Relaxed structures from a DFT study of the etch step *IrCl2 + *Cl → IrCl3(g) (the Ir is an adatom, and takes Cl from the terrace) on Ir(111) with 5.9 Cl per nm² on its terrace

They can include metastable forms and reference structures, such as a clean host or a free molecule. Learned potentials proposed many of the starting structures, and made any amorphous part.

A slab (Cl8Ir65), relaxed in r2SCAN+rVV10 with the first 32 atoms held:
73
Lattice="10.8437 0 0 -5.4218 9.3909 0 0 0 22.5" pbc="T T F"
Ir 0 1.565 6
Ir 2.711 1.565 6
Ir 5.422 1.565 6
Ir 8.133 1.565 6
Ir -1.355 3.913 6
Ir 1.355 3.913 6
Ir 4.066 3.913 6
Ir 6.777 3.913 6
Ir -2.711 6.261 6
Ir 0 6.261 6
Ir 2.711 6.261 6
Ir 5.422 6.261 6
Ir -4.066 8.608 6
Ir -1.355 8.608 6
Ir 1.355 8.608 6
Ir 4.066 8.608 6
Ir 1.355 0.783 8.213
Ir 4.066 0.783 8.213
Ir 6.777 0.783 8.213
Ir 9.488 0.783 8.213
Ir 0 3.13 8.213
Ir 2.711 3.13 8.213
Ir 5.422 3.13 8.213
Ir 8.133 3.13 8.213
Ir -1.356 5.478 8.213
Ir 1.355 5.478 8.213
Ir 4.066 5.478 8.213
Ir 6.777 5.478 8.213
Ir -2.711 7.826 8.213
Ir 0 7.826 8.213
Ir 2.711 7.826 8.213
Ir 5.422 7.826 8.213
Ir 4.061 2.333 10.45
Ir 9.48 2.333 10.44
Ir 1.353 2.358 10.379
Ir 6.771 2.372 10.401
Ir -2.695 4.694 10.399
Ir -0.005 4.687 10.436
Ir 2.714 4.692 10.371
Ir 5.411 4.691 10.391
Ir 4.081 7.026 10.419
Ir -4.065 7.068 10.4
Ir 1.36 7.057 10.432
Ir -2.703 9.387 10.39
Ir -0.013 9.378 10.399
Ir 2.714 9.386 10.395
Ir 5.407 9.387 10.395
Ir -1.353 7.025 10.454
Ir -4.072 8.595 12.548
Ir -0.016 1.573 12.556
Ir 2.721 1.563 12.56
Ir 5.405 1.578 12.571
Ir 8.142 1.564 12.563
Ir -1.359 3.883 12.637
Ir 1.347 3.9 12.566
Ir 6.766 3.893 12.558
Ir -2.701 6.264 12.574
Ir -0.006 6.263 12.63
Ir 2.723 6.274 12.554
Ir 5.416 6.265 12.562
Ir -1.366 8.601 12.642
Ir 1.354 8.591 12.559
Ir 4.062 8.58 12.625
Ir 4.051 3.9 12.669
Cl 6.77 0.814 14.472
Cl 1.316 0.887 14.462
Cl 6.78 5.533 14.479
Ir 2.344 4.943 14.616
Cl -1.438 3.519 14.925
Cl 4.075 8.36 14.939
Cl 0.497 6.189 15.018
Cl -1.494 8.583 14.957
Cl 4.074 3.652 15.273

A slab (Cl8Ir65), relaxed in r2SCAN+rVV10 with the first 32 atoms held:
73
Lattice="10.8437 0 0 -5.4218 9.3909 0 0 0 22.5" pbc="T T F"
Ir 0 1.565 6
Ir 2.711 1.565 6
Ir 5.422 1.565 6
Ir 8.133 1.565 6
Ir -1.355 3.913 6
Ir 1.355 3.913 6
Ir 4.066 3.913 6
Ir 6.777 3.913 6
Ir -2.711 6.261 6
Ir 0 6.261 6
Ir 2.711 6.261 6
Ir 5.422 6.261 6
Ir -4.066 8.608 6
Ir -1.355 8.608 6
Ir 1.355 8.608 6
Ir 4.066 8.608 6
Ir 1.355 0.783 8.213
Ir 4.066 0.783 8.213
Ir 6.777 0.783 8.213
Ir 9.488 0.783 8.213
Ir 0 3.13 8.213
Ir 2.711 3.13 8.213
Ir 5.422 3.13 8.213
Ir 8.133 3.13 8.213
Ir -1.356 5.478 8.213
Ir 1.355 5.478 8.213
Ir 4.066 5.478 8.213
Ir 6.777 5.478 8.213
Ir -2.711 7.826 8.213
Ir 0 7.826 8.213
Ir 2.711 7.826 8.213
Ir 5.422 7.826 8.213
Ir 2.716 0.011 10.38
Ir 8.125 0.008 10.4
Ir 4.072 2.345 10.371
Ir 9.478 2.339 10.39
Ir 1.356 2.352 10.379
Ir -2.697 4.68 10.406
Ir 0.001 4.703 10.389
Ir 2.682 4.707 10.448
Ir 5.42 4.677 10.375
Ir -1.366 7.035 10.432
Ir 1.341 7.043 10.4
Ir 4.083 7.036 10.402
Ir -4.063 7.05 10.372
Ir 10.833 0 10.458
Ir 6.768 2.341 10.462
Ir -0.001 9.385 10.469
Ir 2.657 1.55 12.545
Ir -1.357 3.913 12.547
Ir -2.698 6.235 12.537
Ir -0.01 1.538 12.572
Ir 8.128 1.563 12.641
Ir 6.772 3.902 12.569
Ir 4.077 4.003 12.556
Ir -0.008 6.27 12.635
Ir 2.717 6.258 12.578
Ir 5.425 6.266 12.555
Ir -4.061 8.634 12.595
Ir -1.384 8.619 12.595
Ir 1.331 8.617 12.572
Ir 4.099 8.611 12.584
Ir 5.419 1.554 12.703
Ir 1.431 3.929 12.699
Cl -0.027 3.133 14.439
Ir 3.362 2.811 14.54
Cl 6.702 5.38 14.521
Cl 2.778 7.769 14.48
Cl -2.76 8.539 14.646
Cl -0.118 6.308 14.946
Cl 8.249 1.575 14.961
Cl 5.203 1.622 15.117
Cl 2.588 3.538 16.495

A slab (Cl8Ir65), relaxed in r2SCAN+rVV10 with the first 32 atoms held:
73
Lattice="10.8437 0 0 -5.4218 9.3909 0 0 0 22.5" pbc="T T F"
Ir 0 1.565 6
Ir 2.711 1.565 6
Ir 5.422 1.565 6
Ir 8.133 1.565 6
Ir -1.355 3.913 6
Ir 1.355 3.913 6
Ir 4.066 3.913 6
Ir 6.777 3.913 6
Ir -2.711 6.261 6
Ir 0 6.261 6
Ir 2.711 6.261 6
Ir 5.422 6.261 6
Ir -4.066 8.608 6
Ir -1.355 8.608 6
Ir 1.355 8.608 6
Ir 4.066 8.608 6
Ir 1.355 0.783 8.213
Ir 4.066 0.783 8.213
Ir 6.777 0.783 8.213
Ir 9.488 0.783 8.213
Ir 0 3.13 8.213
Ir 2.711 3.13 8.213
Ir 5.422 3.13 8.213
Ir 8.133 3.13 8.213
Ir -1.356 5.478 8.213
Ir 1.355 5.478 8.213
Ir 4.066 5.478 8.213
Ir 6.777 5.478 8.213
Ir -2.711 7.826 8.213
Ir 0 7.826 8.213
Ir 2.711 7.826 8.213
Ir 5.422 7.826 8.213
Ir -0.002 0.005 10.369
Ir 8.124 0.002 10.407
Ir 4.073 2.341 10.395
Ir -1.359 2.355 10.376
Ir 1.358 2.35 10.448
Ir 0.01 4.691 10.355
Ir 2.706 4.697 10.438
Ir 5.421 4.7 10.413
Ir 8.134 4.689 10.374
Ir -4.054 7.043 10.37
Ir -1.363 7.045 10.438
Ir 1.333 7.046 10.389
Ir 4.058 7.043 10.361
Ir -2.705 9.382 10.433
Ir 5.419 0.01 10.483
Ir 6.77 2.345 10.467
Ir -1.323 3.908 12.501
Ir -0.002 6.219 12.545
Ir 5.406 6.258 12.539
Ir 4.068 8.614 12.497
Ir 2.624 1.494 12.587
Ir -0.02 1.571 12.599
Ir 8.146 1.574 12.595
Ir 6.793 3.928 12.592
Ir 4.086 4.03 12.582
Ir -2.71 6.227 12.568
Ir 2.699 6.281 12.593
Ir -4.052 8.608 12.562
Ir -1.372 8.582 12.644
Ir 1.349 8.596 12.6
Ir 5.442 1.576 12.717
Ir 1.419 3.872 12.752
Ir 3.493 2.69 14.516
Cl 5.565 7.782 14.494
Cl 9.452 1.548 14.647
Cl 0.16 4.817 14.58
Cl 7.49 4.981 14.642
Cl 2.145 7.555 14.631
Cl -1.546 8.317 14.934
Cl 5.526 1.792 15.121
Cl 2.579 3.223 16.47

A slab (Cl8Ir65), relaxed in r2SCAN+rVV10 with the first 32 atoms held:
73
Lattice="10.8437 0 0 -5.4218 9.3909 0 0 0 25" pbc="T T F"
Ir 0 1.565 6
Ir 2.711 1.565 6
Ir 5.422 1.565 6
Ir 8.133 1.565 6
Ir -1.355 3.913 6
Ir 1.355 3.913 6
Ir 4.066 3.913 6
Ir 6.777 3.913 6
Ir -2.711 6.261 6
Ir 0 6.261 6
Ir 2.711 6.261 6
Ir 5.422 6.261 6
Ir -4.066 8.608 6
Ir -1.355 8.608 6
Ir 1.355 8.608 6
Ir 4.066 8.608 6
Ir 1.355 0.783 8.213
Ir 4.066 0.783 8.213
Ir 6.777 0.783 8.213
Ir 9.488 0.783 8.213
Ir 0 3.13 8.213
Ir 2.711 3.13 8.213
Ir 5.422 3.13 8.213
Ir 8.133 3.13 8.213
Ir -1.356 5.478 8.213
Ir 1.355 5.478 8.213
Ir 4.066 5.478 8.213
Ir 6.777 5.478 8.213
Ir -2.711 7.826 8.213
Ir 0 7.826 8.213
Ir 2.711 7.826 8.213
Ir 5.422 7.826 8.213
Ir -0.001 0.006 10.369
Ir 8.124 0.002 10.407
Ir 4.073 2.341 10.395
Ir -1.36 2.355 10.376
Ir 1.358 2.35 10.448
Ir 0.01 4.691 10.355
Ir 2.707 4.697 10.438
Ir 5.422 4.7 10.414
Ir 8.133 4.69 10.374
Ir -4.054 7.043 10.37
Ir -1.363 7.045 10.438
Ir 1.333 7.047 10.39
Ir 4.058 7.043 10.361
Ir -2.705 9.382 10.433
Ir 5.418 0.01 10.483
Ir 6.77 2.345 10.467
Ir -1.324 3.908 12.501
Ir -0.002 6.219 12.544
Ir 5.406 6.258 12.54
Ir 4.068 8.614 12.497
Ir 2.624 1.495 12.587
Ir -0.02 1.571 12.599
Ir 8.146 1.574 12.595
Ir 6.794 3.928 12.593
Ir 4.085 4.029 12.582
Ir -2.709 6.226 12.569
Ir 2.7 6.281 12.593
Ir -4.053 8.608 12.563
Ir -1.372 8.582 12.644
Ir 1.349 8.596 12.601
Ir 5.441 1.576 12.718
Ir 1.417 3.872 12.75
Ir 3.496 2.686 14.518
Cl 5.567 7.779 14.495
Cl 9.455 1.546 14.646
Cl 0.159 4.818 14.579
Cl 7.492 4.981 14.644
Cl 2.146 7.555 14.631
Cl -1.547 8.32 14.933
Cl 5.529 1.793 15.121
Cl 2.576 3.218 16.468

A slab (Cl5Ir64), relaxed in r2SCAN+rVV10 with the first 32 atoms held:
69
Lattice="10.8437 0 0 -5.4218 9.3909 0 0 0 25" pbc="T T F"
Ir 0 1.565 6
Ir 2.711 1.565 6
Ir 5.422 1.565 6
Ir 8.133 1.565 6
Ir -1.355 3.913 6
Ir 1.355 3.913 6
Ir 4.066 3.913 6
Ir 6.777 3.913 6
Ir -2.711 6.261 6
Ir 0 6.261 6
Ir 2.711 6.261 6
Ir 5.422 6.261 6
Ir -4.066 8.608 6
Ir -1.355 8.608 6
Ir 1.355 8.608 6
Ir 4.066 8.608 6
Ir 1.355 0.783 8.213
Ir 4.066 0.783 8.213
Ir 6.777 0.783 8.213
Ir 9.488 0.783 8.213
Ir 0 3.13 8.213
Ir 2.711 3.13 8.213
Ir 5.422 3.13 8.213
Ir 8.133 3.13 8.213
Ir -1.356 5.478 8.213
Ir 1.355 5.478 8.213
Ir 4.066 5.478 8.213
Ir 6.777 5.478 8.213
Ir -2.711 7.826 8.213
Ir 0 7.826 8.213
Ir 2.711 7.826 8.213
Ir 5.422 7.826 8.213
Ir -0.001 0.003 10.383
Ir 8.131 -0.001 10.423
Ir 1.339 2.336 10.406
Ir 4.066 2.344 10.384
Ir -1.358 2.352 10.375
Ir 6.787 2.355 10.44
Ir -0.007 4.701 10.376
Ir 2.708 4.714 10.405
Ir 5.425 4.711 10.419
Ir 8.129 4.697 10.375
Ir -4.058 7.042 10.388
Ir 1.345 7.047 10.375
Ir 4.063 7.042 10.38
Ir -1.374 7.056 10.435
Ir -2.721 9.379 10.434
Ir 0.001 9.381 10.439
Ir -1.316 3.929 12.523
Ir -0.006 6.228 12.536
Ir 4.07 8.609 12.518
Ir 0.009 1.608 12.607
Ir 2.709 1.589 12.562
Ir 5.413 1.585 12.566
Ir 8.132 1.58 12.602
Ir 1.37 3.906 12.558
Ir 4.051 3.898 12.562
Ir 6.764 3.904 12.615
Ir -2.696 6.229 12.593
Ir 2.675 6.227 12.605
Ir 5.391 6.232 12.559
Ir -4.046 8.628 12.576
Ir -1.363 8.623 12.634
Ir 1.344 8.593 12.597
Cl 5.475 7.805 14.481
Cl 9.457 1.625 14.641
Cl 7.609 4.975 14.632
Cl 1.975 7.418 14.63
Cl -1.438 8.66 14.943

A slab (Cl5Ir64), relaxed in r2SCAN+rVV10 with the first 32 atoms held:
69
Lattice="10.8437 0 0 -5.4218 9.3909 0 0 0 25" pbc="T T F"
Ir 0 1.565 6
Ir 2.711 1.565 6
Ir 5.422 1.565 6
Ir 8.133 1.565 6
Ir -1.355 3.913 6
Ir 1.355 3.913 6
Ir 4.066 3.913 6
Ir 6.777 3.913 6
Ir -2.711 6.261 6
Ir 0 6.261 6
Ir 2.711 6.261 6
Ir 5.422 6.261 6
Ir -4.066 8.608 6
Ir -1.355 8.608 6
Ir 1.355 8.608 6
Ir 4.066 8.608 6
Ir 1.355 0.783 8.213
Ir 4.066 0.783 8.213
Ir 6.777 0.783 8.213
Ir 9.488 0.783 8.213
Ir 0 3.13 8.213
Ir 2.711 3.13 8.213
Ir 5.422 3.13 8.213
Ir 8.133 3.13 8.213
Ir -1.356 5.478 8.213
Ir 1.355 5.478 8.213
Ir 4.066 5.478 8.213
Ir 6.777 5.478 8.213
Ir -2.711 7.826 8.213
Ir 0 7.826 8.213
Ir 2.711 7.826 8.213
Ir 5.422 7.826 8.213
Ir 4.064 2.349 10.379
Ir 9.484 2.35 10.378
Ir 1.356 2.351 10.376
Ir 6.778 2.352 10.376
Ir -2.714 4.705 10.407
Ir 2.708 4.694 10.376
Ir -4.058 7.039 10.412
Ir -1.366 7.04 10.407
Ir 1.352 7.046 10.377
Ir 4.067 7.048 10.375
Ir -0.003 9.388 10.376
Ir 5.418 9.389 10.375
Ir 2.704 0.003 10.48
Ir 8.126 0.004 10.466
Ir -0.007 4.7 10.479
Ir 5.416 4.7 10.48
Ir 0.003 1.567 12.539
Ir 5.419 1.567 12.539
Ir 2.71 6.257 12.539
Ir 2.71 1.545 12.595
Ir 8.132 1.538 12.588
Ir -1.327 3.907 12.587
Ir 1.337 3.924 12.589
Ir 4.083 3.924 12.596
Ir 6.747 3.907 12.584
Ir 0.019 6.238 12.587
Ir 5.401 6.24 12.587
Ir -2.711 6.26 12.642
Ir -4.058 8.637 12.587
Ir -1.365 8.638 12.584
Ir 1.379 8.622 12.588
Ir 4.041 8.623 12.584
Cl 8.135 3.049 14.503
Cl 2.713 3.129 14.529
Cl 0.071 7.864 14.503
Cl 5.349 7.868 14.503
Cl -2.713 6.26 14.966

A slab (Cl5Ir64), relaxed in r2SCAN+rVV10 with the first 32 atoms held:
69
Lattice="10.8437 0 0 -5.4218 9.3909 0 0 0 25" pbc="T T F"
Ir 0 1.565 6
Ir 2.711 1.565 6
Ir 5.422 1.565 6
Ir 8.133 1.565 6
Ir -1.355 3.913 6
Ir 1.355 3.913 6
Ir 4.066 3.913 6
Ir 6.777 3.913 6
Ir -2.711 6.261 6
Ir 0 6.261 6
Ir 2.711 6.261 6
Ir 5.422 6.261 6
Ir -4.066 8.608 6
Ir -1.355 8.608 6
Ir 1.355 8.608 6
Ir 4.066 8.608 6
Ir 1.355 0.783 8.213
Ir 4.066 0.783 8.213
Ir 6.777 0.783 8.213
Ir 9.488 0.783 8.213
Ir 0 3.13 8.213
Ir 2.711 3.13 8.213
Ir 5.422 3.13 8.213
Ir 8.133 3.13 8.213
Ir -1.356 5.478 8.213
Ir 1.355 5.478 8.213
Ir 4.066 5.478 8.213
Ir 6.777 5.478 8.213
Ir -2.711 7.826 8.213
Ir 0 7.826 8.213
Ir 2.711 7.826 8.213
Ir 5.422 7.826 8.213
Ir -0.009 0.015 10.416
Ir 5.421 0 10.375
Ir 8.129 0.001 10.373
Ir 1.372 2.337 10.402
Ir 4.072 2.35 10.371
Ir 9.477 2.344 10.386
Ir -2.69 4.684 10.423
Ir -0.003 4.706 10.386
Ir 2.693 4.695 10.416
Ir 5.424 4.7 10.381
Ir 1.352 7.046 10.373
Ir 6.774 7.039 10.381
Ir -2.709 9.384 10.372
Ir 6.769 2.358 10.476
Ir -1.369 7.045 10.476
Ir 4.069 7.042 10.474
Ir 4.061 3.919 12.547
Ir -4.074 8.61 12.547
Ir 1.34 8.617 12.512
Ir 0.03 1.541 12.557
Ir 8.113 1.543 12.604
Ir 2.709 1.566 12.56
Ir 5.432 1.589 12.591
Ir -1.365 3.918 12.575
Ir 1.391 3.899 12.557
Ir 6.772 3.889 12.598
Ir -2.693 6.277 12.599
Ir 0.009 6.289 12.604
Ir 2.706 6.261 12.615
Ir 5.398 6.275 12.591
Ir -1.371 8.588 12.59
Ir 4.063 8.613 12.615
Cl 4.08 0.776 14.531
Cl 0.006 3.124 14.495
Cl 6.777 5.481 14.533
Cl 8.688 0.309 14.661
Cl 1.363 6.404 14.661

A slab (Cl8Ir65), relaxed in r2SCAN+rVV10 with the first 32 atoms held:
73
Lattice="10.8437 0 0 -5.4218 9.3909 0 0 0 25" pbc="T T F"
Ir 0 1.565 6
Ir 2.711 1.565 6
Ir 5.422 1.565 6
Ir 8.133 1.565 6
Ir -1.355 3.913 6
Ir 1.355 3.913 6
Ir 4.066 3.913 6
Ir 6.777 3.913 6
Ir -2.711 6.261 6
Ir 0 6.261 6
Ir 2.711 6.261 6
Ir 5.422 6.261 6
Ir -4.066 8.608 6
Ir -1.355 8.608 6
Ir 1.355 8.608 6
Ir 4.066 8.608 6
Ir 1.355 0.783 8.213
Ir 4.066 0.783 8.213
Ir 6.777 0.783 8.213
Ir 9.488 0.783 8.213
Ir 0 3.13 8.213
Ir 2.711 3.13 8.213
Ir 5.422 3.13 8.213
Ir 8.133 3.13 8.213
Ir -1.356 5.478 8.213
Ir 1.355 5.478 8.213
Ir 4.066 5.478 8.213
Ir 6.777 5.478 8.213
Ir -2.711 7.826 8.213
Ir 0 7.826 8.213
Ir 2.711 7.826 8.213
Ir 5.422 7.826 8.213
Ir -0.001 0 10.37
Ir 2.704 0.009 10.361
Ir -1.353 2.349 10.384
Ir 4.069 2.35 10.44
Ir 1.358 2.352 10.444
Ir 6.77 2.352 10.364
Ir -2.705 4.712 10.383
Ir 2.713 4.694 10.413
Ir 5.421 4.693 10.439
Ir -1.359 7.045 10.438
Ir 4.065 7.039 10.444
Ir 6.766 7.045 10.361
Ir -0.011 9.377 10.383
Ir 2.711 9.388 10.384
Ir 0.004 4.688 10.456
Ir 1.364 7.044 10.456
Ir 8.141 1.56 12.49
Ir -4.08 8.616 12.492
Ir 0.008 1.567 12.593
Ir 2.699 1.56 12.59
Ir 5.435 1.559 12.561
Ir -1.358 3.921 12.585
Ir 4.096 3.896 12.611
Ir 6.789 3.904 12.561
Ir -2.745 6.289 12.569
Ir -0.033 6.28 12.61
Ir 5.421 6.274 12.59
Ir -1.397 8.624 12.569
Ir 1.347 8.606 12.585
Ir 4.069 8.601 12.593
Ir 1.329 3.908 12.678
Ir 2.702 6.285 12.678
Cl 3.116 0.289 14.62
Cl 10.144 0.404 14.63
Cl 6.462 0.544 14.578
Cl 8.182 3.523 14.578
Cl 6.728 6.547 14.621
Ir 2.016 5.095 14.827
Cl 4.021 3.938 14.959
Cl 0.005 6.257 14.965
Cl 2.008 5.098 17.084

A slab (Cl8Ir65), relaxed in r2SCAN+rVV10 with the first 32 atoms held:
73
Lattice="10.8437 0 0 -5.4218 9.3909 0 0 0 25" pbc="T T F"
Ir 0 1.565 6
Ir 2.711 1.565 6
Ir 5.422 1.565 6
Ir 8.133 1.565 6
Ir -1.355 3.913 6
Ir 1.355 3.913 6
Ir 4.066 3.913 6
Ir 6.777 3.913 6
Ir -2.711 6.261 6
Ir 0 6.261 6
Ir 2.711 6.261 6
Ir 5.422 6.261 6
Ir -4.066 8.608 6
Ir -1.355 8.608 6
Ir 1.355 8.608 6
Ir 4.066 8.608 6
Ir 1.355 0.783 8.213
Ir 4.066 0.783 8.213
Ir 6.777 0.783 8.213
Ir 9.488 0.783 8.213
Ir 0 3.13 8.213
Ir 2.711 3.13 8.213
Ir 5.422 3.13 8.213
Ir 8.133 3.13 8.213
Ir -1.356 5.478 8.213
Ir 1.355 5.478 8.213
Ir 4.066 5.478 8.213
Ir 6.777 5.478 8.213
Ir -2.711 7.826 8.213
Ir 0 7.826 8.213
Ir 2.711 7.826 8.213
Ir 5.422 7.826 8.213
Ir 2.708 0.006 10.365
Ir 8.127 0.004 10.423
Ir 10.839 0.002 10.368
Ir -1.345 2.349 10.377
Ir 1.36 2.349 10.44
Ir 6.768 2.346 10.356
Ir 4.051 2.361 10.4
Ir -2.705 4.71 10.379
Ir 2.706 4.7 10.409
Ir 5.42 4.697 10.427
Ir 4.061 7.043 10.444
Ir 6.771 7.046 10.363
Ir -1.358 7.05 10.448
Ir 0 9.374 10.399
Ir -0.001 4.689 10.452
Ir 1.359 7.044 10.461
Ir 5.432 1.578 12.515
Ir 8.113 1.565 12.53
Ir 6.762 3.896 12.54
Ir -4.076 8.614 12.493
Ir 0.013 1.563 12.588
Ir 2.703 1.561 12.586
Ir -1.35 3.917 12.568
Ir 4.09 3.902 12.605
Ir -2.745 6.282 12.578
Ir -0.039 6.274 12.614
Ir 5.426 6.275 12.587
Ir -1.38 8.63 12.581
Ir 1.358 8.633 12.63
Ir 4.074 8.604 12.589
Ir 1.335 3.903 12.671
Ir 2.7 6.275 12.676
Cl 8.134 3.162 14.492
Cl 10.322 0.325 14.62
Cl 3.355 0.395 14.617
Cl 6.78 6.431 14.634
Ir 1.979 5.073 14.825
Cl 1.38 9.081 14.897
Cl 4.019 3.978 14.954
Cl -0.096 6.106 14.958
Cl 1.948 5.015 17.079
